Relaxed point defects in AsPO5 (C2/c)

Each is one defect in a periodic cell, named by the atoms that it adds and removes. Nearby atoms may have rearranged, and its site needn't be the most stable one. Unless it was free, the lattice is the bulk crystal's, which may come from another functional.

As in place of one O atom (As13O59P12, charge -3), loosely relaxed in r2SCAN+rVV10:
84
Lattice="6.3376 -7.8214 0.0628 2.7473 7.8214 -5.9063 3.5903 7.8214 5.9691" pbc="T T T"
P 8.392 1.194 -4.324
P 5.198 5.058 -4.264
O 4.359 6.188 -3.669
O 7.376 2.052 -3.56
O 9.132 0.349 -3.306
O 5.615 4.056 -3.202
As 7.553 3.736 -2.884
As 4.592 7.871 -2.883
O 6.359 -0.424 -2.56
O 9.534 3.425 -2.483
O 3.079 3.466 -2.422
O 6.293 7.385 -2.371
O 4.836 1.704 -2.231
O 7.985 -2.27 -2.131
O 8.07 5.721 -2.11
O 4.957 9.481 -2.033
O 6.982 -4.675 -1.496
P 7.013 -1.26 -1.474
O 3.898 -0.626 -1.543
P 3.852 2.564 -1.44
P 10.228 2.599 -1.43
P 7.041 6.527 -1.357
O 3.891 7.134 -1.43
O 6.994 11.073 -1.43
O 7.073 3.181 -1.318
O 10.11 7.168 -1.318
O 9.176 1.693 -0.801
O 5.947 13.379 -0.754
O 5.986 -2.035 -0.672
O 2.838 1.692 -0.705
O 6.034 5.559 -0.692
O 9.169 9.494 -0.605
O 7.79 -0.375 -0.513
O 4.641 3.45 -0.469
O 4.599 -4.435 -0.427
O 1.214 -0.449 -0.372
O 4.558 11.294 -0.416
O 7.664 7.397 -0.277
As 6.296 11.779 0.028
As 6.464 -4.129 0.059
As 3.105 0.005 0.071
As 9.499 0.099 0.051
As 6.346 3.949 0.112
As 9.475 7.804 0.108
O 2.107 4.067 0.31
O 5.03 0.66 0.455
O 4.942 8.323 0.481
O 8.009 12.244 0.55
O 8.089 4.4 0.552
O 11.228 8.186 0.64
O 6.649 -5.766 0.802
O 3.368 6.227 0.759
O 6.65 10.133 0.766
O 6.7 2.399 0.95
O 9.833 6.142 0.888
O 3.74 -2.251 1.008
P 2.513 5.1 1.338
O 8.918 0.883 1.431
As 5.657 -2.039 1.491
P 5.658 9.207 1.486
O 5.65 12.462 1.542
O 2.406 0.862 1.648
P 5.609 1.481 1.566
O 5.641 4.709 1.551
P 8.818 5.259 1.581
O 8.808 8.544 1.558
O 7.532 -2.174 1.966
O 4.559 2.435 2.191
O 4.657 10.108 2.228
O 7.799 6.149 2.264
O 3.249 4.524 2.55
O 6.401 8.337 2.472
O 6.191 0.621 2.641
O 9.548 4.359 2.583
As 8.173 0.014 2.995
As 4.962 3.991 3.035
As 8.132 7.84 3.013
As 11.3 3.916 3.057
O 3.704 7.364 3.405
O 6.668 3.445 3.551
O 8.425 1.693 3.758
O 5.325 5.564 3.871
P 7.42 2.542 4.538
P 4.256 6.507 4.505

As in place of one O atom (As13O59P12, charge +2, atomic moments summing to 0.8 μB), loosely relaxed in r2SCAN+rVV10:
84
Lattice="6.3376 -7.8214 0.0628 2.7473 7.8214 -5.9063 3.5903 7.8214 5.9691" pbc="T T T"
P 8.394 1.202 -4.356
P 5.196 5.175 -4.37
O 4.252 6.161 -3.697
O 7.412 2.104 -3.601
O 9.159 0.345 -3.35
O 5.904 4.295 -3.386
As 4.556 7.778 -2.903
As 7.711 3.761 -2.797
O 6.278 -0.342 -2.495
O 6.294 7.278 -2.465
O 9.522 3.394 -2.414
O 3.082 3.534 -2.419
O 4.813 1.702 -2.212
O 4.912 9.43 -2.222
O 7.924 -2.214 -2.121
O 8.057 5.563 -2.148
P 7.027 -1.173 -1.475
P 3.851 2.638 -1.47
O 6.992 -4.56 -1.407
O 3.815 -0.599 -1.43
P 10.257 2.516 -1.404
P 7.029 6.432 -1.408
O 3.906 7.105 -1.421
O 10.196 7.083 -1.414
O 7.026 11.028 -1.399
O 7.031 3.163 -1.339
O 9.24 1.647 -0.652
O 2.81 1.765 -0.702
O 6.018 5.535 -0.677
O 9.145 9.395 -0.695
O 5.99 13.372 -0.669
O 5.911 -1.875 -0.619
O 1.344 -0.474 -0.474
O 7.808 -0.357 -0.464
O 4.524 -4.443 -0.427
O 4.621 3.439 -0.437
O 7.741 7.33 -0.411
O 4.633 11.223 -0.449
As 2.951 0.127 -0.105
As 3.221 7.838 0.044
As 6.332 3.927 0.105
As 9.481 7.785 0.065
As 6.314 11.724 0.067
As 6.429 -4.129 0.187
O 1.938 4.297 0.504
O 4.922 8.336 0.547
O 8.052 12.232 0.526
O 4.959 0.346 0.644
O 8.033 4.384 0.623
O 11.216 8.181 0.608
O 3.531 -1.745 0.74
O 6.704 -5.811 0.771
O 6.644 2.245 0.802
O 3.546 6.2 0.77
O 9.776 6.151 0.816
O 6.666 10.113 0.838
As 5.415 -1.52 1.094
O 2.521 0.646 1.485
P 2.572 5.252 1.483
O 8.775 8.533 1.515
O 5.626 12.446 1.547
O 8.827 0.69 1.576
P 5.682 1.401 1.605
O 5.631 4.597 1.566
P 8.783 5.286 1.6
P 5.64 9.224 1.555
O 7.818 -1.673 2.217
O 4.614 2.242 2.274
O 4.631 10.107 2.305
O 7.795 6.196 2.361
O 6.408 0.444 2.54
O 9.535 4.413 2.6
O 3.281 4.47 2.591
O 6.372 8.33 2.561
As 8.101 7.886 2.986
As 8.186 -0.006 3.067
As 4.975 3.91 3.055
As 11.253 3.948 3.08
O 6.677 3.361 3.487
O 3.544 7.3 3.46
O 8.456 1.628 3.797
O 5.324 5.554 3.806
P 7.414 2.509 4.535
P 4.244 6.406 4.473

As in place of one O atom (As13O59P12, charge +4, atomic moments summing to 0.8 μB), loosely relaxed in r2SCAN+rVV10:
84
Lattice="6.3376 -7.8214 0.0628 2.7473 7.8214 -5.9063 3.5903 7.8214 5.9691" pbc="T T T"
P 7.849 1.959 -4.976
P 5.264 5.17 -4.481
As 2.368 6.311 -4.187
O 4.132 5.96 -3.731
O 7.397 2.281 -3.573
O 6.002 4.37 -3.433
As 7.72 3.955 -2.83
As 4.682 8.076 -2.836
O 6.284 -0.354 -2.352
O 7.97 -2.159 -2.282
O 4.783 1.726 -2.312
O 3.029 3.545 -2.319
O 9.439 3.586 -2.305
O 6.266 7.447 -2.291
O 7.954 5.627 -2.211
O 4.886 9.703 -2.162
O 3.706 7.283 -1.49
O 7.015 11.007 -1.476
P 7.002 -1.24 -1.37
O 3.875 -0.673 -1.447
P 3.849 2.57 -1.435
O 7.021 3.224 -1.407
P 6.943 6.423 -1.377
O 10.149 7.017 -1.387
O 6.901 -4.571 -1.296
P 10.174 2.69 -1.31
O 8.933 9.275 -0.809
O 6.09 -2.253 -0.659
O 2.831 1.663 -0.745
O 5.925 5.507 -0.712
O 9.193 1.775 -0.578
O 1.459 -0.397 -0.468
O 4.624 3.382 -0.407
O 4.643 11.368 -0.372
O 6.15 13.466 -0.387
O 7.777 -0.465 -0.337
O 7.704 7.165 -0.276
O 4.389 -4.851 -0.124
As 3.21 0.043 0.014
As 9.38 7.71 0.037
As 6.423 11.63 -0.01
As 9.508 0.096 0.132
As 6.346 3.888 0.073
As 6.64 -3.74 0.229
O 4.939 0.51 0.493
O 1.961 4.406 0.504
O 8.09 4.425 0.548
O 4.905 8.397 0.472
O 11.159 8.376 0.539
O 8.147 12.061 0.502
O 6.589 -5.484 0.826
O 3.447 -1.643 0.764
O 6.719 2.264 0.814
O 3.603 6.254 0.785
O 9.903 6.136 0.911
O 6.673 10.092 0.859
O 5.647 -3.173 1.521
O 2.591 0.782 1.49
P 5.693 1.359 1.515
P 2.65 5.353 1.544
O 8.828 8.472 1.537
P 5.665 9.144 1.55
O 8.861 0.709 1.639
O 5.733 4.616 1.571
P 8.833 5.221 1.605
O 5.687 12.344 1.611
O 7.859 -1.677 2.276
O 4.725 2.264 2.303
O 7.898 6.128 2.397
O 4.678 10.016 2.374
O 6.409 0.416 2.487
O 9.595 4.276 2.546
O 3.318 4.441 2.549
O 6.392 8.193 2.473
As 5.017 3.923 3.005
As 8.12 7.838 3.036
As 8.089 -0.044 3.051
As 11.221 3.77 3.199
O 3.48 7.281 3.555
O 6.732 3.498 3.693
O 8.367 1.595 3.828
O 5.285 5.548 3.83
P 7.263 2.377 4.537
P 4.329 6.504 4.53

As in place of one O atom (As13O59P12, charge -2, atomic moments summing to 0.7 μB), loosely relaxed in r2SCAN+rVV10:
84
Lattice="6.3376 -7.8214 0.0628 2.7473 7.8214 -5.9063 3.5903 7.8214 5.9691" pbc="T T T"
P 8.355 1.13 -4.343
P 5.187 5.057 -4.249
O 4.34 6.226 -3.753
O 7.309 1.899 -3.548
O 9.098 0.275 -3.324
O 5.544 4.1 -3.148
As 7.706 -3.896 -2.874
As 7.524 3.629 -2.924
As 4.563 7.878 -2.911
O 6.356 -0.451 -2.568
O 9.534 3.375 -2.415
O 3.078 3.476 -2.408
O 6.282 7.38 -2.403
O 4.838 1.713 -2.25
O 8.039 5.701 -2.224
O 7.985 -2.266 -2.098
O 4.942 9.445 -1.99
O 3.909 -0.6 -1.557
O 6.99 -4.635 -1.456
P 7.004 -1.263 -1.456
O 3.903 7.127 -1.45
O 10.18 7.098 -1.454
P 3.867 2.578 -1.445
P 10.241 2.581 -1.363
P 7.039 6.495 -1.425
O 7.022 11.097 -1.406
O 7.045 3.133 -1.321
O 2.853 1.734 -0.682
O 6.053 5.566 -0.692
O 9.13 9.391 -0.724
O 5.982 13.409 -0.669
O 5.966 -1.994 -0.628
O 9.213 1.7 -0.609
O 7.811 -0.37 -0.507
O 4.51 -4.504 -0.382
O 4.64 3.448 -0.442
O 7.737 7.358 -0.377
O 4.596 11.312 -0.397
As 3.038 0.041 0.031
As 9.485 7.772 0.045
As 3.183 7.862 -0.006
As 6.432 -4.121 0.143
As 6.356 3.939 0.081
As 6.318 11.775 0.066
O 5.03 0.652 0.508
O 2.004 4.275 0.493
O 8.095 4.389 0.523
O 4.894 8.32 0.536
O 8.036 12.233 0.543
O 11.211 8.139 0.554
O 3.53 6.225 0.731
O 6.616 -5.833 0.816
O 9.823 6.128 0.75
O 6.644 10.115 0.772
O 6.75 2.393 0.943
O 3.753 -2.279 1.009
As 5.494 -1.875 1.461
O 8.788 0.704 1.533
O 5.66 4.666 1.55
P 2.58 5.264 1.455
P 8.821 5.268 1.533
O 8.798 8.513 1.502
P 5.641 9.217 1.512
O 2.391 0.899 1.643
P 5.693 1.471 1.556
O 5.669 12.457 1.575
O 7.806 -1.668 2.171
O 7.811 6.171 2.212
O 4.631 10.114 2.238
O 4.668 2.341 2.309
O 9.566 4.412 2.549
O 6.389 8.341 2.485
O 6.414 0.567 2.578
O 3.295 4.524 2.584
As 8.13 0.024 3.014
As 4.993 3.981 3.049
As 8.148 7.846 2.989
O 3.452 7.222 3.324
O 6.698 3.448 3.543
O 8.445 1.646 3.779
O 5.293 5.627 3.815
P 7.406 2.518 4.537
P 4.198 6.508 4.467
O 4.757 7.572 5.345

As in place of one O atom (As13O59P12, charge -4, atomic moments summing to 0.7 μB), loosely relaxed in r2SCAN+rVV10:
84
Lattice="6.3376 -7.8214 0.0628 2.7473 7.8214 -5.9063 3.5903 7.8214 5.9691" pbc="T T T"
P 8.384 1.133 -4.329
P 5.173 5.059 -4.256
O 4.316 6.17 -3.641
O 7.358 1.948 -3.55
O 9.124 0.292 -3.303
O 5.546 4.025 -3.214
As 7.505 3.681 -2.922
As 4.582 7.849 -2.887
O 6.346 -0.451 -2.543
O 9.596 3.419 -2.517
O 3.08 3.46 -2.432
O 6.29 7.371 -2.393
O 4.83 1.692 -2.24
O 8.073 5.722 -2.173
O 7.967 -2.283 -2.114
O 4.979 9.452 -2.026
O 6.995 -4.692 -1.497
O 3.905 -0.637 -1.538
P 10.252 2.595 -1.456
P 7.008 -1.27 -1.447
P 3.853 2.563 -1.446
P 7.053 6.51 -1.395
O 3.9 7.127 -1.423
O 6.988 11.086 -1.434
O 7.056 3.151 -1.313
O 10.088 7.156 -1.335
O 9.191 1.692 -0.824
O 2.834 1.691 -0.719
O 6.047 5.547 -0.723
O 5.937 13.386 -0.746
O 5.991 -2.021 -0.609
O 9.161 9.483 -0.594
O 7.801 -0.37 -0.513
O 4.648 3.448 -0.483
O 4.561 -4.419 -0.395
O 4.567 11.277 -0.414
O 1.235 -0.475 -0.345
O 7.667 7.373 -0.301
As 6.292 11.78 0.03
As 6.506 -4.159 0.102
As 3.131 0.018 0.086
As 9.514 0.104 0.05
As 6.353 3.945 0.098
As 9.472 7.788 0.1
O 2.211 4.076 0.316
O 5.04 0.756 0.431
O 8.098 4.409 0.524
O 4.962 8.322 0.469
O 7.986 12.26 0.54
O 11.224 8.125 0.623
O 6.639 -5.861 0.78
O 3.427 6.257 0.76
O 6.662 10.132 0.77
O 9.832 6.129 0.888
O 3.69 -2.214 1.036
O 6.719 2.435 0.999
P 2.548 5.134 1.331
O 8.93 0.899 1.422
As 5.663 -1.885 1.494
O 5.65 4.724 1.539
P 5.667 9.203 1.48
O 5.633 12.452 1.548
P 5.601 1.53 1.579
P 8.814 5.247 1.577
O 8.797 8.518 1.553
O 2.404 0.849 1.652
O 7.587 -2.106 1.929
O 4.533 2.483 2.173
O 4.658 10.096 2.212
O 7.794 6.135 2.262
O 6.398 8.329 2.472
O 9.532 4.345 2.583
O 3.269 4.588 2.573
O 6.159 0.7 2.684
As 8.15 0.053 2.995
As 4.957 4.021 3.034
As 8.131 7.827 3.016
As 11.292 3.899 3.067
O 3.687 7.388 3.442
O 6.649 3.46 3.569
O 8.412 1.723 3.777
O 5.324 5.587 3.872
P 4.249 6.514 4.521
P 7.404 2.564 4.567

As in place of one P atom (As13O60P11, charge -2), loosely relaxed in r2SCAN+rVV10:
84
Lattice="6.3376 -7.8214 0.0628 2.7473 7.8214 -5.9063 3.5903 7.8214 5.9691" pbc="T T T"
P 5.214 5.312 -4.373
As 7.774 0.643 -3.769
O 4.197 6.24 -3.681
O 7.262 2.342 -3.644
O 5.945 4.482 -3.344
O 9.439 0.798 -3.239
As 7.728 3.847 -2.918
As 4.59 7.868 -2.897
O 3.118 3.449 -2.453
O 6.308 7.301 -2.408
O 9.478 3.424 -2.323
O 7.964 -2.209 -2.192
O 6.07 -0.565 -2.177
O 4.823 1.634 -2.198
O 8.036 5.511 -2.106
O 5.008 9.473 -2.052
O 7.031 -4.6 -1.472
O 3.721 -0.691 -1.46
P 3.833 2.548 -1.455
O 10.086 7.082 -1.485
P 10.246 2.534 -1.37
O 7.013 3.215 -1.399
P 7.034 6.416 -1.404
O 3.911 7.107 -1.413
O 7.036 11.074 -1.395
P 6.963 -1.439 -1.311
O 2.82 1.663 -0.72
O 9.092 9.448 -0.707
O 5.999 13.397 -0.652
O 6.043 -2.373 -0.563
O 9.239 1.644 -0.607
O 6.007 5.559 -0.644
O 4.542 -4.383 -0.497
O 4.596 3.409 -0.45
O 1.397 -0.473 -0.445
O 7.779 -0.501 -0.414
O 7.759 7.312 -0.391
O 4.618 11.269 -0.414
As 3.129 0.019 0.038
As 3.198 7.799 0.029
As 9.516 7.808 0.028
As 6.326 3.902 0.056
As 6.333 11.749 0.074
As 6.356 -4.102 0.155
O 1.835 4.439 0.448
O 11.161 8.341 0.382
O 4.895 0.512 0.467
O 4.929 8.294 0.539
O 8.039 4.37 0.586
O 8.051 12.237 0.606
O 6.709 -5.573 0.759
O 3.467 -1.641 0.751
O 6.648 2.258 0.799
O 9.79 6.133 0.799
O 3.563 6.193 0.82
O 6.675 10.089 0.794
O 2.598 0.706 1.539
P 5.63 1.354 1.507
O 5.627 4.583 1.534
P 2.526 5.266 1.484
P 5.651 9.2 1.518
O 5.654 -3.21 1.576
O 8.834 0.67 1.564
P 8.789 5.264 1.563
O 8.836 8.436 1.605
O 5.647 12.434 1.554
O 4.641 10.093 2.228
O 7.845 -1.666 2.28
O 4.649 2.241 2.292
O 7.772 6.149 2.31
O 6.378 0.423 2.445
O 3.242 4.391 2.523
O 6.377 8.31 2.523
O 9.536 4.389 2.551
As 8.103 -0.017 3.021
As 4.96 3.911 3.024
As 11.277 3.924 3.082
As 8.066 7.794 3.062
O 6.66 3.429 3.508
O 3.496 7.361 3.53
O 8.371 1.646 3.722
O 5.249 5.587 3.749
P 7.399 2.534 4.529
P 4.252 6.479 4.513

P in place of one O atom (As12O59P13, charge +1), loosely relaxed in r2SCAN+rVV10:
84
Lattice="6.3376 -7.8214 0.0628 2.7473 7.8214 -5.9063 3.5903 7.8214 5.9691" pbc="T T T"
P 8.409 1.306 -4.379
P 5.193 5.032 -4.257
O 4.326 6.173 -3.743
O 7.416 2.167 -3.591
O 9.192 0.398 -3.426
O 5.694 4.139 -3.159
As 4.559 0.056 -2.944
As 4.565 7.79 -2.912
As 7.639 3.821 -2.796
O 6.305 -0.328 -2.458
O 3.098 3.535 -2.476
O 9.448 3.419 -2.418
O 6.273 7.324 -2.379
O 4.87 9.463 -2.25
O 8.002 -2.198 -2.239
O 4.822 1.702 -2.179
O 8.034 5.593 -1.952
O 7.034 -4.582 -1.463
P 7.017 -1.279 -1.49
P 3.862 2.675 -1.493
O 3.865 7.107 -1.456
O 3.825 -0.625 -1.415
P 10.21 2.538 -1.426
O 10.161 7.139 -1.395
O 7.025 11.041 -1.415
O 7.055 3.178 -1.31
P 7.003 6.495 -1.307
O 5.961 -2.157 -0.84
O 9.213 1.645 -0.667
O 2.791 1.824 -0.731
O 9.143 9.458 -0.683
O 6.045 13.402 -0.657
O 5.984 5.59 -0.593
O 4.57 -4.447 -0.481
O 7.791 -0.466 -0.451
O 4.603 3.493 -0.456
O 4.615 11.254 -0.499
O 1.481 -0.486 -0.447
O 7.703 7.427 -0.323
As 3.12 0.246 -0.083
As 6.358 -3.985 0.008
As 3.178 7.822 0.02
As 6.321 11.729 0.037
As 6.328 3.943 0.117
As 9.477 7.843 0.086
O 4.872 0.505 0.517
O 4.904 8.318 0.536
O 8.137 -3.431 0.562
O 8.034 4.411 0.632
O 11.226 8.282 0.582
O 8.082 12.18 0.555
O 6.68 -5.631 0.779
O 6.633 2.279 0.822
O 3.525 6.19 0.769
O 9.788 6.193 0.82
O 6.653 10.097 0.789
O 3.793 -2.171 0.996
P 5.36 -2.383 1.441
O 2.573 0.623 1.503
P 5.634 1.374 1.547
P 2.535 5.27 1.493
P 5.647 9.204 1.531
O 5.641 12.449 1.494
O 8.822 0.674 1.563
O 5.624 4.616 1.567
P 8.801 5.308 1.589
O 8.816 8.571 1.56
O 7.856 -1.675 2.325
O 4.624 2.254 2.292
O 4.647 10.111 2.267
O 7.824 6.203 2.375
O 6.384 0.444 2.49
O 3.255 4.406 2.526
O 6.401 8.335 2.544
O 9.563 4.403 2.55
As 8.135 -0.005 3.047
As 4.96 3.912 3.03
As 11.279 3.965 3.023
O 6.676 3.421 3.495
O 3.545 7.372 3.534
O 8.425 1.648 3.74
O 5.304 5.568 3.769
P 7.407 2.524 4.489
P 4.299 6.464 4.497

P in place of one O atom (As12O59P13, charge +3), loosely relaxed in r2SCAN+rVV10:
84
Lattice="6.3376 -7.8214 0.0628 2.7473 7.8214 -5.9063 3.5903 7.8214 5.9691" pbc="T T T"
P 8.451 1.219 -4.367
P 5.317 5.147 -4.406
O 4.369 6.101 -3.688
O 7.491 2.235 -3.645
O 6.159 4.296 -3.471
O 9.18 0.341 -3.353
As 4.587 7.747 -2.905
As 7.71 3.694 -2.644
O 6.244 -0.287 -2.468
O 9.476 3.366 -2.46
O 6.347 7.21 -2.498
O 3.082 3.606 -2.408
O 4.921 9.432 -2.261
O 4.768 1.737 -2.247
O 8.081 5.392 -2.17
O 7.845 -2.2 -2.101
P 6.988 -1.135 -1.459
P 3.832 2.678 -1.481
O 6.989 -4.543 -1.404
O 3.781 -0.545 -1.426
P 10.264 2.493 -1.42
P 7.045 6.345 -1.439
O 10.258 7.046 -1.374
O 3.929 7.085 -1.429
O 7.039 10.998 -1.365
O 6.979 3.049 -1.28
O 9.242 1.63 -0.684
O 2.75 1.823 -0.731
O 6.026 5.451 -0.725
O 9.152 9.356 -0.704
O 5.83 -1.785 -0.561
O 6.003 13.35 -0.649
O 1.286 -0.484 -0.457
O 7.802 -0.353 -0.457
O 7.79 7.219 -0.467
O 4.623 11.237 -0.502
O 4.519 -4.457 -0.426
O 4.61 3.412 -0.406
As 2.844 0.195 -0.173
As 3.221 7.818 0.049
As 9.496 7.762 0.06
As 6.319 11.714 0.085
As 6.464 -4.112 0.204
As 6.31 3.88 0.168
O 1.952 4.288 0.526
O 4.915 8.349 0.524
O 8.017 4.379 0.622
O 8.119 12.165 0.578
O 6.753 -5.828 0.742
O 3.604 -1.746 0.658
O 5.012 0.255 0.686
O 11.196 8.211 0.675
O 6.638 2.203 0.846
O 9.776 6.144 0.849
O 3.558 6.183 0.763
P 5.268 -1.423 0.925
O 6.651 10.111 0.856
O 2.561 0.621 1.47
P 2.585 5.246 1.506
O 8.737 8.522 1.485
O 5.611 12.451 1.545
O 8.831 0.679 1.574
O 5.621 4.584 1.595
P 8.767 5.281 1.614
P 5.612 9.224 1.558
P 5.707 1.343 1.672
O 7.85 -1.683 2.251
O 4.611 2.188 2.293
O 4.615 10.109 2.312
O 7.782 6.194 2.38
O 6.433 0.436 2.632
O 9.511 4.396 2.607
O 3.297 4.45 2.61
O 6.339 8.318 2.557
As 8.07 7.904 2.965
As 8.193 -0.038 3.068
As 4.982 3.868 3.083
As 11.228 3.955 3.083
O 3.568 7.263 3.436
O 6.681 3.313 3.478
O 8.482 1.593 3.818
O 5.345 5.518 3.848
P 7.432 2.479 4.541
P 4.239 6.372 4.459

P in place of one O atom (As12O59P13, charge +5), loosely relaxed in r2SCAN+rVV10:
84
Lattice="6.3376 -7.8214 0.0628 2.7473 7.8214 -5.9063 3.5903 7.8214 5.9691" pbc="T T T"
P 7.861 1.94 -4.983
P 5.225 5.151 -4.433
P 2.482 6.181 -3.856
O 7.418 2.272 -3.574
O 4.084 5.891 -3.606
O 5.993 4.342 -3.425
As 7.721 3.938 -2.856
As 4.933 8.171 -2.678
O 6.288 -0.372 -2.379
O 8.074 -2.142 -2.284
O 2.972 3.43 -2.34
O 9.453 3.603 -2.323
O 6.446 7.493 -2.28
O 4.758 1.67 -2.234
O 7.997 5.607 -2.229
O 4.926 9.797 -2.154
O 3.733 7.432 -1.703
O 7.015 11.03 -1.489
P 7.041 -1.208 -1.401
O 3.861 -0.684 -1.437
P 3.813 2.531 -1.394
O 7.032 3.216 -1.42
O 10.169 7.014 -1.402
O 6.877 -4.582 -1.312
P 10.167 2.756 -1.29
P 7.044 6.387 -1.338
O 8.949 9.25 -0.8
O 6.173 -2.229 -0.672
O 5.95 5.52 -0.749
O 2.807 1.659 -0.605
O 9.202 1.792 -0.604
O 1.437 -0.442 -0.481
O 6.092 13.418 -0.549
O 7.853 -0.396 -0.429
O 4.594 3.421 -0.442
O 4.619 11.395 -0.326
O 7.763 7.129 -0.237
O 4.392 -4.863 -0.125
As 6.406 11.71 -0.051
As 3.139 -0.009 0.015
As 9.517 0.146 0.122
As 6.337 3.86 0.054
As 9.454 7.697 0.072
As 6.648 -3.746 0.219
O 4.936 8.401 0.384
O 1.975 4.409 0.462
O 11.18 8.353 0.546
O 8.118 12.117 0.496
O 4.804 0.452 0.621
O 8.091 4.383 0.557
O 3.6 6.277 0.637
O 6.646 2.205 0.749
O 6.597 -5.477 0.818
O 6.655 10.156 0.838
O 3.389 -1.617 0.855
O 9.896 6.122 0.904
O 5.642 -3.164 1.496
P 5.649 1.34 1.537
O 5.744 4.602 1.539
P 2.67 5.383 1.474
P 5.679 9.16 1.493
O 2.229 0.622 1.58
O 8.864 0.734 1.617
P 8.825 5.227 1.589
O 8.832 8.477 1.553
O 5.701 12.446 1.655
O 7.886 -1.64 2.203
O 4.692 2.272 2.304
O 4.619 9.992 2.281
O 7.876 6.117 2.393
O 6.381 8.225 2.447
O 6.415 0.422 2.484
O 3.354 4.494 2.482
O 9.591 4.307 2.57
As 8.111 -0.036 3.05
As 5.035 3.94 2.995
As 8.108 7.818 3.027
As 11.173 3.692 3.159
O 3.51 7.301 3.5
O 6.729 3.48 3.681
O 8.376 1.598 3.822
O 5.319 5.564 3.778
P 7.26 2.365 4.537
P 4.312 6.473 4.485

P in place of one O atom (As12O59P13, charge +7), loosely relaxed in r2SCAN+rVV10:
84
Lattice="6.3376 -7.8214 0.0628 2.7473 7.8214 -5.9063 3.5903 7.8214 5.9691" pbc="T T T"
P 7.855 1.911 -4.948
P 5.234 5.162 -4.468
O 2.05 5.026 -3.952
O 4.207 5.999 -3.565
O 7.478 2.272 -3.524
O 5.958 4.261 -3.513
P 2.642 6.265 -3.125
O 3.081 7.849 -2.975
As 4.816 8.231 -3.033
As 7.673 3.976 -2.87
O 7.32 -0.904 -2.72
O 2.988 3.36 -2.483
O 4.792 1.6 -2.321
O 7.799 5.714 -2.333
O 4.783 9.774 -2.291
O 9.401 3.718 -2.225
O 6.063 7.545 -2.088
O 2.56 5.787 -1.59
O 7.012 10.94 -1.563
O 3.989 -0.764 -1.507
P 3.834 2.492 -1.5
O 7.001 3.232 -1.445
O 10.098 6.959 -1.375
O 6.951 -4.542 -1.296
P 10.135 2.758 -1.327
P 6.884 6.42 -1.334
P 7.47 -1.284 -1.226
O 2.811 1.554 -0.834
O 6.383 -2.184 -0.694
O 9.186 1.73 -0.657
O 5.861 5.484 -0.727
O 8.907 9.238 -0.708
O 6.034 13.373 -0.577
O 1.491 -0.526 -0.456
O 4.573 3.352 -0.498
O 7.666 7.163 -0.268
O 4.643 11.304 -0.317
O 7.78 -0.18 -0.24
As 6.433 11.694 -0.185
As 3.234 -0.033 -0.078
O 4.355 -4.861 -0.049
As 6.313 3.843 0.037
As 9.412 7.64 0.082
As 6.69 -3.765 0.266
O 4.845 8.474 0.337
As 9.392 0.325 0.436
O 4.901 0.432 0.518
O 8.061 4.34 0.548
O 8.049 12.177 0.48
O 2.006 4.412 0.567
O 11.169 8.306 0.622
O 6.665 2.214 0.748
O 3.555 6.43 0.732
O 6.598 -5.501 0.8
O 3.427 -1.626 0.833
O 9.843 6.065 0.843
O 6.655 10.215 0.848
O 2.527 0.822 1.354
P 5.636 9.223 1.424
O 5.664 -3.13 1.491
P 5.655 1.335 1.506
O 5.716 4.606 1.513
P 8.804 5.19 1.564
P 2.655 5.435 1.555
O 8.894 8.389 1.621
O 8.806 0.945 1.858
O 7.859 -1.572 2.234
O 4.667 2.283 2.217
O 4.591 10.043 2.223
O 7.845 6.093 2.353
O 6.276 8.204 2.352
O 6.378 0.466 2.538
O 3.367 4.565 2.543
O 9.548 4.287 2.585
As 7.913 7.806 2.917
As 5.054 3.916 2.957
As 11.15 3.714 3.129
As 8.042 -0.018 3.175
O 3.476 7.306 3.563
O 6.715 3.444 3.707
O 5.311 5.531 3.793
O 8.353 1.555 4.012
P 4.307 6.451 4.503
P 7.214 2.365 4.63

P in place of one O atom (As12O59P13, charge -1), loosely relaxed in r2SCAN+rVV10:
84
Lattice="6.3376 -7.8214 0.0628 2.7473 7.8214 -5.9063 3.5903 7.8214 5.9691" pbc="T T T"
P 8.378 1.316 -4.351
P 5.186 5.035 -4.248
O 4.397 6.259 -3.835
O 7.362 2.188 -3.595
O 9.121 0.444 -3.349
O 5.665 4.198 -3.093
As 1.403 3.926 -2.967
As 4.592 7.918 -2.915
As 7.626 3.812 -2.765
O 6.396 -0.4 -2.57
O 9.443 3.414 -2.388
O 3.1 3.463 -2.411
O 6.303 7.316 -2.388
O 8.068 -2.253 -2.188
O 4.864 1.722 -2.234
O 4.9 9.5 -2.013
O 8.051 5.573 -1.925
O 7.022 -4.622 -1.455
P 7.04 -1.305 -1.532
O 3.94 -0.6 -1.541
O 3.883 7.142 -1.493
P 3.877 2.566 -1.431
O 10.196 7.127 -1.403
O 7.001 11.069 -1.413
P 10.183 2.581 -1.338
O 7.038 3.155 -1.29
P 7.018 6.492 -1.315
O 5.998 -2.179 -0.856
O 2.874 1.704 -0.672
O 9.168 9.452 -0.699
O 5.98 13.387 -0.673
O 9.163 1.677 -0.626
O 6.001 5.598 -0.578
O 4.601 -4.472 -0.472
O 7.786 -0.462 -0.495
O 4.626 3.447 -0.42
O 10.883 3.504 -0.341
O 7.724 7.433 -0.342
As 6.367 -3.982 0.011
As 3.082 0.004 0.031
As 9.486 0.004 0.05
As 6.304 11.754 0.046
As 6.334 3.941 0.139
As 9.497 7.826 0.07
O 1.8 4.341 0.49
O 4.857 8.309 0.538
O 5.014 0.534 0.553
O 8.085 4.375 0.583
O 11.221 8.296 0.587
O 8.072 12.161 0.572
O 3.481 6.172 0.701
O 6.612 10.091 0.743
O 6.636 -5.601 0.82
O 9.836 6.167 0.766
O 6.707 2.349 0.925
O 3.829 -2.382 0.958
P 5.358 -2.396 1.456
O 8.757 0.664 1.515
P 2.512 5.261 1.465
P 8.843 5.284 1.541
O 8.83 8.565 1.531
P 5.631 9.192 1.512
O 5.702 12.442 1.547
O 2.43 0.908 1.635
P 5.675 1.403 1.564
O 5.643 4.658 1.588
O 7.785 -1.692 2.241
O 7.844 6.187 2.236
O 4.667 2.294 2.321
O 4.644 10.106 2.26
O 3.248 4.427 2.506
O 9.612 4.412 2.531
O 6.403 8.322 2.471
O 6.398 0.514 2.595
As 8.103 -0.015 3.006
As 4.967 3.948 3.046
As 8.17 7.86 2.999
O 3.44 7.199 3.316
O 6.696 3.459 3.54
O 8.449 1.636 3.733
O 5.264 5.596 3.816
P 7.438 2.521 4.484
P 4.191 6.506 4.469
O 4.757 7.565 5.344
